Relaxed structures: Fm-3m Co2MnSi(111) on R-3m As(0001)

1 cell of Co2MnSi(111) on 1 of As(0001), with [1-10] along [1-210]; the film is strained by −4.5% and −4.5% in the plane and +4.9% along its normal. The learned potential PET-MAD placed the film on the substrate, for up to three pairs of terminations. DFT then relaxed up to 6 Å on each side of the interface, with the rest of the substrate held and the rest of the film rigid, and the same atoms of each slab alone.

The interface (8 As, 8 Co, 4 Mn and 4 Si atoms), relaxed in r2SCAN+rVV10:
24
Lattice="3.7654 0 0 -1.8827 3.2609 0 0 0 40.32" pbc="T T F"
As 0.005 0.003 7.304
As 1.887 1.09 8.597
As 0.001 2.174 10.895
As 0 0 12.175
As 1.883 1.087 14.467
As -0.008 2.176 15.763
As -1.854 3.238 18.113
As 1.9 1.071 19.554
Mn -1.869 3.251 20.842
Co 0.016 2.164 21.905
Si 1.899 1.077 22.634
Co -1.868 3.252 23.438
Mn 0.016 2.165 24.297
Co 1.899 1.078 25.14
Si -1.866 3.252 25.945
Co 0.016 2.166 26.753
Mn 1.899 1.079 27.597
Co -1.867 3.253 28.44
Si 0.016 2.166 29.284
Co 1.899 1.079 30.128
Mn -1.867 3.253 30.972
Co 0.016 2.166 31.815
Si 1.899 1.079 32.659
Co -1.867 3.253 33.503

The slab of R-3m As(0001) alone (8 As atoms), relaxed in r2SCAN+rVV10:
8
Lattice="3.7654 0 0 -1.8827 3.2609 0 0 0 25.6" pbc="T T F"
As 0.005 0.003 6.746
As 1.887 1.09 8.04
As 0.001 2.174 10.338
As 0 0 11.618
As 1.883 1.087 13.909
As 0 2.173 15.188
As 1.878 3.256 17.56
As 1.877 1.081 18.854

The strained slab of Fm-3m Co2MnSi(111) alone (8 Co, 4 Mn and 4 Si atoms), relaxed in r2SCAN+rVV10:
16
Lattice="3.7654 0 0 -1.8827 3.2609 0 0 0 25.92" pbc="T T F"
Mn 1.859 3.016 6.615
Co -0.019 1.928 7.726
Si 1.863 0.841 8.333
Co 1.86 3.017 9.242
Mn -0.021 1.929 10.088
Co 1.862 0.842 10.925
Si 1.862 3.015 11.718
Co -0.021 1.928 12.538
Mn 1.862 0.842 13.382
Co 1.862 3.015 14.226
Si -0.021 1.928 15.069
Co 1.862 0.842 15.913
Mn 1.862 3.015 16.757
Co -0.021 1.928 17.601
Si 1.862 0.842 18.445
Co 1.862 3.015 19.288

The interface (8 As, 8 Co, 4 Mn and 4 Si atoms), relaxed in r2SCAN+rVV10:
24
Lattice="3.7654 0 0 -1.8827 3.2609 0 0 0 40.32" pbc="T T F"
As 0.005 0.003 7.197
As 1.887 1.09 8.491
As 0.001 2.174 10.789
As 0 0 12.069
As 1.883 1.087 14.36
As -0.011 2.181 15.673
As 3.754 0.006 17.659
As 1.856 1.103 19.065
Co -0.046 2.199 20.61
Mn 1.838 1.111 21.49
Co 3.72 0.025 22.349
Si -0.045 2.199 23.095
Co 1.837 1.112 23.948
Mn 3.719 0.025 24.784
Co -0.046 2.199 25.627
Si 1.836 1.112 26.41
Co 3.719 0.025 27.254
Mn -0.047 2.199 28.097
Co 1.836 1.112 28.941
Si 3.719 0.025 29.785
Co -0.047 2.199 30.629
Mn 1.836 1.112 31.472
Co 3.719 0.025 32.316
Si -0.047 2.199 33.16

The strained slab of Fm-3m Co2MnSi(111) alone (8 Co, 4 Mn and 4 Si atoms), relaxed in r2SCAN+rVV10:
16
Lattice="3.7654 0 0 -1.8827 3.2609 0 0 0 25.92" pbc="T T F"
Co -0.053 2.2 6.749
Mn 1.829 1.114 7.614
Co 3.712 0.027 8.449
Si -0.053 2.2 9.222
Co 1.829 1.113 10.078
Mn 3.712 0.026 10.906
Co -0.053 2.2 11.752
Si 1.83 1.113 12.538
Co 3.712 0.026 13.382
Mn -0.053 2.2 14.226
Co 1.83 1.113 15.069
Si 3.712 0.026 15.913
Co -0.053 2.2 16.757
Mn 1.83 1.113 17.601
Co 3.712 0.026 18.445
Si -0.053 2.2 19.288
